Relaxed structures from a DFT study of interstitial H at the Si core of the basal 30° Shockley partial in SiC (P63mc)

They can include metastable forms and reference structures, such as a clean host or a free molecule. Learned potentials proposed many of the starting structures, and made any amorphous part.

The defect in the dipole's cell (C448HSi448, charge +2, net moment 1 μB), relaxed in r2SCAN:
897
Lattice="19.1785 -20.1684 -0.681 18.2296 20.1684 0.7312 0 0 12.3107" pbc="T T T"
Si 11.867 0.266 0.046
Si 20.8 -2.196 0.133
C 15.395 -0.329 0.086
C 17.269 -17.956 0.189
Si 20.837 -17.331 0.195
C 20.887 -15.441 0.249
C 20.895 -5.351 0.242
Si 19.098 -4.729 0.229
C 19.046 -2.833 0.157
C 24.36 -2.803 0.157
Si 15.487 -2.218 0.192
C 15.552 -15.434 0.282
Si 19.115 -14.807 0.259
C 19.141 -12.912 0.29
C 24.502 -12.926 0.315
Si 15.586 -12.285 0.323
Si 20.926 -12.29 0.292
C 15.592 -10.403 0.324
C 20.932 -10.397 0.303
Si 17.369 -9.771 0.301
Si 22.713 -9.765 0.326
C 17.361 -7.878 0.284
C 22.706 -7.859 0.32
Si 15.581 -7.26 0.298
Si 20.915 -7.247 0.285
C 15.562 -5.375 0.271
Si 13.78 -4.755 0.311
Si 24.469 -4.714 0.279
C 13.741 -2.862 0.275
Si 10.249 -2.317 0.337
C 13.805 -12.903 0.361
C 10.257 -10.39 0.425
C 26.289 -10.403 0.389
Si 12.037 -9.771 0.374
C 12.033 -7.892 0.355
Si 10.253 -7.283 0.416
Si 26.288 -7.219 0.405
C 10.249 -5.412 0.421
C 26.288 -5.278 0.385
Si 28.072 -9.775 0.456
C 28.07 -7.855 0.485
Si 8.479 -4.783 0.495
C 8.486 -2.905 0.535
C 31.677 -5.351 0.603
Si 29.903 -4.711 0.557
C 29.936 -2.801 0.625
Si 8.666 0.248 0.592
C 3.22 -2.843 0.667
Si 4.999 -2.22 0.651
Si 31.767 -2.193 0.694
C 5.073 -0.326 0.749
C 31.881 -0.298 0.833
Si 3.326 0.313 0.777
Si 35.424 0.323 0.835
Si 30.155 0.35 0.906
C 3.425 2.204 0.874
Si 7.05 2.787 0.939
H 27.248 -2.421 1.036
C 8.847 2.115 0.99
C 30.201 2.242 1.02
Si 33.745 2.849 0.957
C 7.09 4.686 0.997
Si 5.304 5.337 0.965
Si 7.112 7.857 1.043
Si 28.485 2.98 1.138
Si 10.698 5.295 1.123
Si 32.021 5.38 1.065
C 10.691 7.211 1.126
C 28.489 4.827 1.159
Si 26.709 5.429 1.237
C 26.708 7.299 1.229
Si 12.474 7.849 1.207
Si 28.487 7.91 1.17
C 12.467 9.751 1.218
Si 24.926 10.404 1.227
C 24.929 12.282 1.222
C 24.999 2.254 1.313
C 12.497 4.684 1.259
C 23.182 4.755 1.32
Si 16.075 5.351 1.328
Si 21.4 5.378 1.341
C 16.053 7.246 1.284
C 21.384 7.267 1.309
Si 17.827 7.878 1.305
Si 23.152 7.903 1.283
C 17.819 9.766 1.293
C 23.15 9.778 1.265
Si 14.251 10.387 1.264
Si 19.597 10.401 1.293
C 14.257 12.29 1.285
C 19.605 12.294 1.3
Si 12.479 12.916 1.254
Si 17.83 12.915 1.31
Si 23.159 12.911 1.27
C 17.855 14.805 1.341
C 23.175 14.793 1.301
Si 16.086 15.437 1.341
Si 21.412 15.433 1.338
Si 25.056 0.366 1.448
C 14.34 2.19 1.422
C 19.706 2.218 1.427
Si 12.522 2.786 1.354
Si 17.913 2.84 1.426
Si 23.217 2.874 1.37
C 17.865 4.727 1.358
C 16.134 17.334 1.401
Si 17.927 17.964 1.418
C 23.339 -0.294 1.524
Si 19.801 0.325 1.535
C 18.001 19.86 1.494
C 18.059 -0.32 1.575
Si 14.449 0.299 1.599
C 19.931 -17.958 1.72
Si 18.17 -17.327 1.737
C 16.392 -2.845 1.731
C 21.726 -2.82 1.693
Si 18.143 -2.209 1.686
Si 23.48 -2.171 1.698
C 12.662 -0.351 1.694
C 18.215 -15.438 1.792
Si 16.449 -14.803 1.821
Si 21.793 -14.815 1.797
C 21.819 -12.915 1.829
Si 18.253 -12.289 1.833
C 18.26 -10.401 1.839
Si 20.038 -9.768 1.839
C 14.694 -7.88 1.846
C 20.03 -7.87 1.825
Si 18.245 -7.253 1.816
C 18.224 -5.364 1.78
C 23.582 -5.33 1.82
Si 16.438 -4.738 1.792
Si 21.776 -4.72 1.776
Si 12.826 -2.233 1.807
C 16.471 -12.912 1.853
Si 12.925 -12.271 1.911
Si 23.607 -12.296 1.852
C 12.927 -10.397 1.905
C 23.61 -10.395 1.871
Si 14.703 -9.769 1.865
Si 25.394 -9.766 1.918
C 25.389 -7.848 1.929
Si 12.913 -7.264 1.882
Si 23.596 -7.237 1.864
C 12.894 -5.379 1.866
Si 11.113 -4.756 1.943
Si 9.364 -9.771 1.973
C 9.362 -7.898 1.961
Si 7.59 -7.273 2.021
Si 28.984 -7.252 2.045
C 7.598 -5.399 2.045
Si 27.231 -4.729 1.959
C 11.066 -2.831 1.95
C 29.005 -5.352 2.069
Si 5.839 -4.748 2.105
C 27.375 -2.826 2.058
Si 7.665 -2.258 2.117
Si 32.592 -4.728 2.166
C 5.876 -2.855 2.164
C 32.639 -2.827 2.234
Si 2.35 -2.208 2.216
Si 29.163 -2.176 2.231
C 7.826 -0.366 2.195
Si 34.443 -2.202 2.268
C 2.419 -0.313 2.293
Si 0.669 0.32 2.316
Si 6.025 0.288 2.277
Si 27.639 0.543 2.347
C 34.525 -0.306 2.364
Si 32.775 0.332 2.398
C 6.125 2.175 2.445
Si 4.345 2.82 2.43
C 29.283 -0.296 2.451
C 32.847 2.22 2.492
C 4.394 4.714 2.488
Si 9.78 2.726 2.62
Si 31.103 2.869 2.559
C 9.791 4.646 2.626
C 31.125 4.751 2.61
Si 8.001 5.307 2.561
C 8.008 7.221 2.587
C 27.623 2.36 2.7
Si 29.374 5.424 2.689
C 29.376 7.296 2.701
Si 9.794 7.845 2.655
C 9.79 9.753 2.684
Si 11.576 10.381 2.75
Si 25.855 2.927 2.82
C 25.829 4.792 2.794
Si 13.394 5.328 2.8
Si 24.052 5.404 2.842
C 13.376 7.23 2.762
C 24.044 7.283 2.819
Si 15.154 7.865 2.812
Si 20.492 7.888 2.846
Si 25.817 7.909 2.775
C 15.146 9.758 2.808
C 20.486 9.772 2.83
C 25.816 9.779 2.757
Si 16.927 10.394 2.83
Si 22.262 10.406 2.809
C 11.582 12.288 2.778
C 16.935 12.291 2.844
C 22.268 12.292 2.811
Si 15.158 12.912 2.834
Si 20.497 12.917 2.84
C 11.606 2.136 2.896
C 22.358 2.232 2.928
Si 15.236 2.825 2.949
C 15.191 4.714 2.867
C 20.528 4.738 2.892
Si 18.742 5.364 2.889
C 18.721 7.256 2.85
C 15.183 14.806 2.866
C 20.518 14.803 2.871
Si 18.752 15.436 2.89
C 18.796 17.331 2.947
C 26.062 -0.261 2.987
Si 22.442 0.343 3.049
C 17.037 2.207 2.974
Si 20.571 2.853 2.951
C 15.403 -0.333 3.13
C 20.704 -0.31 3.094
Si 17.145 0.313 3.087
C 19.049 -2.833 3.238
Si 20.807 -2.198 3.213
C 17.271 -17.956 3.268
Si 20.838 -17.332 3.271
C 20.888 -15.441 3.326
Si 19.115 -14.808 3.336
C 15.562 -5.375 3.345
C 20.896 -5.352 3.321
Si 19.1 -4.729 3.307
C 13.742 -2.866 3.332
C 24.459 -2.792 3.251
Si 15.488 -2.221 3.257
Si 26.239 -2.124 3.33
Si 11.79 0.255 3.295
C 15.553 -15.433 3.36
C 13.806 -12.903 3.439
C 19.141 -12.913 3.367
C 24.499 -12.924 3.393
Si 15.587 -12.285 3.399
Si 20.926 -12.29 3.369
C 15.592 -10.403 3.398
C 20.932 -10.397 3.38
Si 12.037 -9.771 3.45
Si 17.369 -9.771 3.378
Si 22.713 -9.766 3.403
C 12.033 -7.892 3.432
C 17.362 -7.878 3.36
C 22.706 -7.861 3.398
Si 15.581 -7.26 3.375
Si 20.916 -7.246 3.363
Si 13.781 -4.757 3.383
Si 24.484 -4.702 3.358
C 10.257 -10.389 3.504
C 26.288 -10.405 3.466
Si 28.073 -9.779 3.535
Si 10.253 -7.284 3.484
Si 26.287 -7.235 3.484
C 10.248 -5.415 3.491
C 26.286 -5.323 3.461
C 28.071 -7.865 3.563
Si 8.476 -4.789 3.584
Si 29.92 -4.724 3.646
C 8.474 -2.916 3.646
Si 10.227 -2.315 3.597
C 31.689 -5.36 3.685
C 3.22 -2.843 3.738
C 29.999 -2.82 3.747
Si 5 -2.22 3.72
Si 31.792 -2.193 3.798
C 5.082 -0.326 3.792
Si 3.33 0.313 3.835
Si 8.593 0.263 3.841
C 31.873 -0.295 3.932
Si 35.429 0.323 3.916
C 3.427 2.203 3.948
Si 30.134 0.362 3.989
Si 7.036 2.802 4.024
Si 33.747 2.85 4.035
Si 5.3 5.342 4.044
C 8.812 2.139 4.086
C 30.214 2.242 4.105
C 7.082 4.696 4.077
Si 32.023 5.38 4.142
Si 7.111 7.856 4.121
C 10.217 -0.506 4.16
Si 28.492 2.936 4.214
C 28.486 4.8 4.241
Si 10.699 5.295 4.198
C 10.691 7.21 4.203
Si 28.487 7.911 4.248
C 12.503 4.688 4.33
Si 26.712 5.422 4.314
C 26.71 7.295 4.307
Si 12.474 7.848 4.286
C 12.468 9.749 4.298
C 23.15 9.778 4.342
Si 14.253 10.385 4.342
Si 24.926 10.404 4.303
C 24.93 12.283 4.299
Si 12.483 12.91 4.332
Si 23.159 12.912 4.345
C 25.004 2.263 4.386
Si 12.535 2.796 4.425
Si 23.219 2.875 4.443
C 17.864 4.726 4.436
C 23.183 4.756 4.397
Si 16.073 5.349 4.406
Si 21.401 5.379 4.418
C 16.052 7.245 4.362
C 21.385 7.267 4.386
Si 17.827 7.877 4.382
Si 23.152 7.902 4.36
C 17.819 9.766 4.371
Si 19.597 10.401 4.37
C 14.26 12.287 4.364
C 19.605 12.293 4.378
Si 17.831 12.915 4.388
C 17.856 14.805 4.42
C 23.175 14.794 4.374
Si 16.088 15.436 4.421
Si 21.412 15.433 4.413
Si 25.115 0.383 4.495
C 14.356 2.192 4.493
C 19.703 2.217 4.504
Si 17.91 2.838 4.503
C 16.136 17.333 4.481
Si 17.929 17.964 4.497
C 23.379 -0.29 4.594
Si 19.791 0.324 4.612
C 18.004 19.859 4.575
C 12.846 -0.366 4.75
C 18.041 -0.319 4.653
Si 14.533 0.298 4.661
C 19.934 -17.959 4.798
Si 18.172 -17.328 4.816
C 16.381 -2.842 4.809
C 21.738 -2.819 4.766
Si 18.137 -2.208 4.762
Si 23.505 -2.18 4.757
C 18.216 -15.439 4.87
Si 16.45 -14.802 4.9
Si 21.79 -14.811 4.876
C 16.47 -12.911 4.931
C 21.817 -12.913 4.907
Si 18.253 -12.289 4.911
Si 23.606 -12.297 4.93
C 18.259 -10.401 4.917
C 23.609 -10.397 4.949
Si 14.707 -9.775 4.943
Si 20.038 -9.769 4.916
C 14.705 -7.893 4.923
C 20.029 -7.871 4.902
Si 18.244 -7.253 4.893
Si 23.597 -7.237 4.941
C 12.927 -5.418 4.943
C 18.221 -5.363 4.857
C 23.586 -5.334 4.895
Si 16.433 -4.737 4.87
Si 21.782 -4.719 4.851
C 27.207 -2.737 4.923
Si 12.871 -2.26 4.88
Si 12.926 -12.271 4.988
C 12.928 -10.396 4.982
Si 25.393 -9.77 4.998
C 9.365 -7.89 5.039
C 25.387 -7.856 5.008
Si 12.929 -7.284 4.959
Si 11.153 -4.836 5.017
Si 27.196 -4.677 5.001
C 11.166 -3.008 5.019
Si 9.366 -9.767 5.051
Si 7.588 -7.275 5.1
Si 28.97 -7.239 5.12
C 7.59 -5.404 5.125
C 28.98 -5.327 5.142
Si 5.829 -4.754 5.184
Si 32.597 -4.73 5.247
C 5.843 -2.869 5.243
Si 7.602 -2.25 5.199
Si 29.042 -2.168 5.237
C 32.658 -2.831 5.322
Si 2.358 -2.208 5.295
C 7.614 -0.357 5.296
Si 34.451 -2.202 5.352
C 2.438 -0.312 5.37
C 34.53 -0.306 5.443
Si 0.678 0.319 5.394
Si 5.929 0.304 5.369
C 29.175 -0.269 5.492
Si 32.785 0.335 5.471
C 6.101 2.189 5.526
Si 4.334 2.832 5.51
C 32.852 2.222 5.572
Si 31.11 2.873 5.634
C 4.388 4.721 5.566
Si 8.003 5.308 5.638
Si 9.799 2.739 5.687
C 9.797 4.653 5.704
C 31.128 4.753 5.688
C 8.008 7.221 5.665
Si 9.794 7.843 5.734
C 27.597 2.36 5.778
Si 29.375 5.425 5.759
C 13.375 7.228 5.842
C 29.377 7.295 5.776
C 9.789 9.751 5.763
C 25.817 9.781 5.834
Si 11.573 10.385 5.827
C 10.243 -0.515 5.899
Si 25.831 2.939 5.898
C 15.189 4.713 5.948
C 25.824 4.797 5.874
Si 13.392 5.324 5.881
Si 24.048 5.408 5.919
C 18.721 7.257 5.928
C 24.043 7.286 5.897
Si 15.154 7.864 5.89
Si 20.492 7.889 5.923
Si 25.817 7.911 5.851
C 15.145 9.757 5.887
C 20.487 9.772 5.907
Si 16.927 10.393 5.908
Si 22.262 10.407 5.886
C 11.573 12.296 5.855
C 16.935 12.29 5.922
C 22.27 12.293 5.888
Si 15.159 12.911 5.912
Si 20.498 12.917 5.917
C 15.186 14.804 5.945
C 20.52 14.803 5.949
Si 27.619 0.553 5.993
C 11.637 2.155 5.955
C 22.359 2.233 6.001
Si 15.232 2.824 6.029
Si 20.571 2.853 6.025
C 20.528 4.738 5.968
Si 18.742 5.364 5.966
Si 18.754 15.437 5.968
C 18.8 17.332 6.026
C 25.993 -0.276 6.084
Si 22.449 0.343 6.11
C 17.034 2.207 6.055
C 15.393 -0.329 6.24
C 20.708 -0.309 6.162
Si 11.867 0.266 6.201
Si 17.139 0.314 6.183
C 17.271 -17.956 6.347
C 19.05 -2.832 6.31
C 24.439 -2.796 6.337
Si 15.486 -2.218 6.346
Si 20.809 -2.198 6.281
Si 20.837 -17.331 6.351
C 15.553 -15.433 6.439
C 20.887 -15.441 6.404
Si 19.115 -14.807 6.414
C 19.141 -12.912 6.445
Si 20.926 -12.29 6.447
C 17.361 -7.878 6.439
Si 20.916 -7.246 6.439
C 15.561 -5.375 6.425
C 20.896 -5.352 6.396
Si 19.101 -4.729 6.382
Si 24.473 -4.703 6.435
C 13.74 -2.862 6.43
Si 26.217 -2.154 6.368
C 13.806 -12.902 6.517
C 24.501 -12.926 6.471
Si 15.587 -12.285 6.478
C 15.592 -10.403 6.479
C 20.932 -10.397 6.458
C 26.288 -10.405 6.545
Si 12.037 -9.771 6.529
Si 17.369 -9.771 6.457
Si 22.713 -9.766 6.481
C 12.033 -7.892 6.51
C 22.705 -7.86 6.475
Si 15.581 -7.26 6.453
C 26.281 -5.305 6.526
Si 13.779 -4.755 6.465
Si 10.248 -2.317 6.492
C 10.257 -10.389 6.581
Si 28.072 -9.776 6.611
C 28.068 -7.859 6.64
Si 10.253 -7.283 6.572
Si 26.285 -7.225 6.555
C 10.249 -5.412 6.576
Si 8.479 -4.783 6.651
Si 29.902 -4.709 6.709
C 8.486 -2.905 6.691
Si 8.666 0.248 6.747
C 31.676 -5.351 6.759
C 3.22 -2.844 6.822
C 29.943 -2.802 6.774
Si 4.999 -2.22 6.806
Si 31.765 -2.196 6.853
C 5.073 -0.326 6.904
Si 3.326 0.313 6.933
C 31.873 -0.297 6.99
Si 35.427 0.323 6.994
C 3.425 2.204 7.029
Si 30.153 0.362 7.052
C 8.847 2.115 7.145
Si 7.05 2.787 7.094
Si 33.747 2.85 7.115
Si 5.304 5.337 7.121
C 30.207 2.246 7.176
C 7.09 4.685 7.153
Si 32.023 5.381 7.221
Si 7.112 7.856 7.199
Si 28.496 2.975 7.294
C 28.487 4.821 7.315
Si 10.698 5.295 7.279
C 10.691 7.211 7.282
Si 28.488 7.911 7.325
C 12.497 4.684 7.415
Si 26.708 5.431 7.391
C 16.053 7.247 7.44
C 26.709 7.3 7.384
Si 12.473 7.85 7.364
Si 23.151 7.903 7.438
C 12.466 9.752 7.375
C 17.819 9.766 7.449
C 23.15 9.779 7.42
Si 14.251 10.387 7.42
Si 19.597 10.401 7.448
Si 24.926 10.404 7.381
C 14.255 12.29 7.441
C 24.929 12.282 7.378
Si 12.477 12.917 7.409
Si 23.159 12.911 7.425
C 24.991 2.266 7.465
Si 12.522 2.786 7.509
Si 23.208 2.88 7.521
C 17.864 4.728 7.512
C 23.18 4.759 7.474
Si 16.074 5.351 7.483
Si 21.398 5.381 7.495
C 21.383 7.268 7.464
Si 17.827 7.878 7.46
C 19.605 12.294 7.456
Si 17.831 12.915 7.466
C 17.856 14.805 7.498
C 23.175 14.793 7.456
Si 16.088 15.437 7.5
Si 21.412 15.432 7.493
Si 25.059 0.383 7.586
C 14.34 2.19 7.577
C 19.703 2.219 7.579
Si 17.911 2.841 7.579
C 16.139 17.333 7.563
Si 17.93 17.964 7.577
C 18.055 -0.32 7.726
C 23.345 -0.291 7.677
Si 19.795 0.326 7.683
C 18.004 19.86 7.652
C 21.724 -2.82 7.844
Si 18.14 -2.209 7.835
Si 23.484 -2.179 7.826
C 12.662 -0.351 7.849
Si 14.448 0.299 7.754
C 19.932 -17.958 7.876
Si 18.171 -17.326 7.894
C 18.216 -15.438 7.948
C 18.224 -5.364 7.933
Si 16.437 -4.739 7.946
Si 21.775 -4.72 7.928
C 16.39 -2.846 7.884
Si 16.45 -14.802 7.977
Si 21.794 -14.815 7.953
C 16.471 -12.911 8.008
C 21.819 -12.915 7.984
Si 18.253 -12.289 7.989
Si 23.606 -12.296 8.007
C 18.26 -10.401 7.994
C 23.609 -10.396 8.026
Si 14.703 -9.769 8.021
Si 20.038 -9.769 7.994
C 14.694 -7.88 8.001
C 20.03 -7.871 7.979
Si 12.913 -7.264 8.037
Si 18.245 -7.253 7.971
Si 23.595 -7.236 8.018
C 12.894 -5.379 8.021
C 23.58 -5.333 7.974
C 27.206 -2.733 7.971
Si 12.826 -2.233 7.962
Si 12.925 -12.271 8.066
C 12.927 -10.397 8.06
Si 9.364 -9.77 8.128
Si 25.393 -9.766 8.074
C 9.363 -7.897 8.116
C 25.387 -7.849 8.083
Si 11.113 -4.756 8.098
Si 27.191 -4.675 8.069
C 11.066 -2.831 8.105
Si 7.59 -7.273 8.177
Si 28.969 -7.233 8.196
C 7.598 -5.399 8.2
C 28.975 -5.318 8.216
Si 5.839 -4.748 8.261
Si 32.587 -4.725 8.322
C 5.876 -2.855 8.319
Si 7.665 -2.258 8.272
Si 29.044 -2.173 8.299
C 32.632 -2.825 8.391
Si 2.352 -2.208 8.373
Si 34.438 -2.201 8.426
C 7.826 -0.366 8.351
C 2.42 -0.313 8.45
Si 6.026 0.288 8.433
C 34.518 -0.305 8.52
Si 0.67 0.32 8.472
C 29.223 -0.284 8.568
Si 32.768 0.334 8.553
Si 27.608 0.56 8.634
C 6.125 2.175 8.601
C 32.846 2.221 8.649
Si 4.345 2.82 8.586
C 4.394 4.714 8.644
Si 31.103 2.872 8.717
Si 8.001 5.308 8.716
C 8.008 7.222 8.743
Si 9.78 2.726 8.775
C 9.791 4.646 8.782
C 31.125 4.753 8.766
Si 29.373 5.424 8.845
Si 9.793 7.846 8.811
C 9.788 9.755 8.84
C 27.604 2.365 8.85
C 25.825 4.802 8.948
C 13.376 7.231 8.918
C 29.375 7.295 8.855
Si 25.816 7.911 8.93
C 25.816 9.78 8.912
Si 11.571 10.388 8.905
C 11.571 12.3 8.933
Si 25.833 2.946 8.972
C 15.191 4.714 9.023
C 20.524 4.741 9.047
Si 13.394 5.329 8.956
Si 18.74 5.365 9.044
Si 24.046 5.41 8.997
C 18.72 7.257 9.005
C 24.042 7.287 8.974
Si 15.154 7.866 8.967
Si 20.491 7.89 9.001
C 15.145 9.76 8.965
C 20.486 9.773 8.985
Si 16.927 10.395 8.986
Si 22.262 10.406 8.964
C 16.933 12.292 9
C 22.269 12.292 8.966
Si 15.156 12.914 8.989
Si 20.497 12.917 8.995
C 15.179 14.808 9.022
C 20.518 14.803 9.027
Si 18.753 15.436 9.046
C 26.033 -0.24 9.148
C 11.607 2.136 9.051
C 17.037 2.207 9.129
C 22.349 2.238 9.079
Si 15.236 2.825 9.104
Si 20.564 2.856 9.103
C 18.798 17.33 9.104
C 20.69 -0.309 9.24
Si 17.144 0.313 9.241
Si 22.422 0.35 9.187
C 15.402 -0.334 9.285
C 17.27 -17.956 9.423
Si 20.839 -17.332 9.427
C 19.039 -2.834 9.388
C 24.43 -2.784 9.407
Si 15.487 -2.221 9.411
Si 20.789 -2.196 9.353
Si 26.205 -2.12 9.382
C 15.552 -15.433 9.515
C 20.888 -15.441 9.482
Si 19.116 -14.807 9.492
C 19.141 -12.912 9.523
C 24.5 -12.922 9.548
Si 20.926 -12.29 9.524
C 20.932 -10.397 9.536
Si 17.369 -9.771 9.534
C 17.362 -7.878 9.515
Si 15.581 -7.26 9.53
Si 20.914 -7.248 9.517
C 15.562 -5.375 9.5
C 20.893 -5.354 9.474
Si 13.781 -4.757 9.538
Si 19.097 -4.73 9.461
Si 24.471 -4.701 9.51
C 13.741 -2.866 9.487
Si 11.79 0.255 9.45
C 13.806 -12.902 9.594
Si 15.587 -12.285 9.554
C 15.592 -10.403 9.554
C 26.288 -10.402 9.622
Si 12.037 -9.771 9.605
Si 22.713 -9.767 9.558
C 12.033 -7.892 9.588
C 22.705 -7.862 9.553
Si 10.253 -7.284 9.64
Si 26.284 -7.221 9.631
C 10.248 -5.415 9.646
C 26.278 -5.298 9.602
C 10.257 -10.388 9.658
Si 28.072 -9.773 9.689
C 28.067 -7.854 9.717
Si 8.476 -4.789 9.739
C 31.67 -5.347 9.837
Si 29.895 -4.703 9.788
C 8.474 -2.916 9.801
Si 10.228 -2.315 9.753
C 3.221 -2.843 9.894
C 29.923 -2.794 9.858
Si 5.001 -2.22 9.876
Si 31.751 -2.189 9.933
C 5.083 -0.326 9.948
Si 3.331 0.313 9.99
Si 8.593 0.263 9.997
C 31.843 -0.291 10.076
Si 35.426 0.324 10.069
C 3.428 2.203 10.104
Si 30.102 0.371 10.153
C 8.812 2.139 10.241
Si 7.036 2.802 10.179
Si 33.745 2.85 10.192
C 7.082 4.696 10.232
Si 5.3 5.342 10.199
C 10.218 -0.506 10.315
C 30.199 2.247 10.256
Si 32.022 5.38 10.299
Si 7.112 7.857 10.276
Si 28.477 2.943 10.384
C 28.481 4.804 10.393
Si 10.699 5.295 10.353
C 10.691 7.212 10.358
Si 12.474 7.85 10.441
Si 28.487 7.913 10.403
C 24.985 2.289 10.533
C 12.503 4.688 10.486
Si 26.709 5.427 10.471
C 16.052 7.246 10.518
C 21.382 7.27 10.541
C 26.708 7.298 10.462
Si 17.826 7.878 10.538
Si 23.151 7.904 10.516
C 12.466 9.754 10.453
C 17.819 9.767 10.526
C 23.15 9.78 10.498
Si 14.25 10.389 10.497
Si 19.597 10.401 10.526
Si 24.926 10.405 10.459
C 14.253 12.292 10.518
C 19.605 12.294 10.534
C 24.93 12.284 10.454
Si 12.474 12.92 10.486
Si 17.83 12.915 10.543
Si 23.16 12.912 10.5
C 23.175 14.794 10.529
Si 25.059 0.426 10.62
C 14.357 2.192 10.649
Si 12.535 2.796 10.58
Si 23.204 2.887 10.597
C 17.863 4.727 10.591
C 23.176 4.764 10.551
Si 16.073 5.35 10.561
Si 21.396 5.383 10.573
C 17.854 14.806 10.575
Si 16.086 15.437 10.575
Si 21.412 15.433 10.569
C 16.134 17.334 10.636
C 23.34 -0.277 10.73
C 19.702 2.218 10.659
Si 17.909 2.839 10.659
Si 17.927 17.964 10.652
C 18.002 19.86 10.73
C 18.038 -0.319 10.808
Si 14.534 0.298 10.817
Si 19.786 0.325 10.766
C 21.7 -2.822 10.913
Si 18.134 -2.208 10.917
Si 23.429 -2.162 10.865
C 12.847 -0.366 10.906
C 19.934 -17.959 10.953
Si 18.171 -17.327 10.971
C 18.216 -15.439 11.025
Si 21.791 -14.811 11.031
Si 18.243 -7.253 11.049
C 18.221 -5.363 11.012
Si 16.432 -4.737 11.025
Si 21.772 -4.724 11.005
C 16.38 -2.842 10.965
C 27.184 -2.727 11.038
Si 12.872 -2.26 11.036
Si 16.449 -14.802 11.055
C 16.47 -12.911 11.086
C 21.817 -12.912 11.062
Si 12.925 -12.27 11.143
Si 18.253 -12.288 11.067
Si 23.607 -12.295 11.086
C 12.928 -10.396 11.137
C 18.259 -10.4 11.072
C 23.61 -10.394 11.105
Si 14.707 -9.775 11.098
Si 20.037 -9.769 11.072
C 14.705 -7.893 11.079
C 20.029 -7.87 11.058
Si 12.93 -7.284 11.115
Si 23.595 -7.238 11.095
C 12.927 -5.418 11.099
C 23.581 -5.334 11.05
Si 27.182 -4.675 11.15
Si 9.366 -9.767 11.207
Si 25.394 -9.763 11.153
C 9.365 -7.89 11.195
C 25.39 -7.842 11.163
Si 11.153 -4.836 11.172
C 11.167 -3.007 11.175
Si 7.588 -7.275 11.256
Si 28.967 -7.231 11.274
C 7.59 -5.404 11.28
C 28.97 -5.312 11.295
Si 5.829 -4.754 11.339
Si 32.588 -4.727 11.397
C 5.844 -2.869 11.399
Si 2.358 -2.208 11.45
Si 7.602 -2.25 11.354
Si 29.034 -2.139 11.393
C 32.635 -2.827 11.461
Si 34.439 -2.201 11.499
C 7.614 -0.357 11.451
C 2.438 -0.312 11.525
Si 0.678 0.319 11.548
Si 5.929 0.304 11.524
C 34.522 -0.305 11.591
Si 32.775 0.335 11.621
C 29.155 -0.258 11.658
C 6.101 2.189 11.681
C 32.846 2.222 11.724
Si 4.334 2.832 11.666
C 4.388 4.722 11.722
Si 9.799 2.74 11.843
Si 31.101 2.871 11.792
C 31.125 4.753 11.842
Si 8.003 5.309 11.793
C 8.009 7.222 11.82
C 27.586 2.374 11.926
C 9.797 4.653 11.859
Si 29.373 5.427 11.915
C 29.376 7.297 11.929
Si 9.794 7.845 11.888
C 9.788 9.755 11.917
C 25.819 4.802 12.029
Si 13.392 5.325 12.036
C 13.375 7.228 11.996
Si 15.154 7.865 12.045
Si 25.816 7.912 12.008
C 15.145 9.759 12.041
C 25.816 9.782 11.99
Si 11.571 10.389 11.982
Si 22.262 10.407 12.042
C 11.569 12.303 12.011
C 22.27 12.294 12.044
Si 25.936 -2.017 12.131
C 10.244 -0.515 12.054
C 11.637 2.155 12.111
Si 25.831 2.943 12.052
C 15.189 4.713 12.104
C 20.527 4.739 12.124
Si 18.741 5.365 12.122
Si 24.046 5.41 12.076
C 18.721 7.257 12.083
C 24.041 7.288 12.052
Si 20.492 7.889 12.079
C 20.487 9.773 12.063
Si 16.927 10.394 12.063
C 16.933 12.292 12.077
Si 15.156 12.913 12.066
Si 20.497 12.917 12.073
C 15.18 14.808 12.098
C 20.52 14.804 12.104
Si 18.754 15.437 12.123
C 25.915 -0.223 12.165
C 17.035 2.207 12.211
C 22.358 2.236 12.16
Si 15.232 2.824 12.185
Si 20.57 2.854 12.183
C 18.8 17.332 12.18
C 20.702 -0.309 12.319
Si 17.141 0.314 12.341
Si 22.438 0.348 12.267
Si 27.593 0.564 12.278
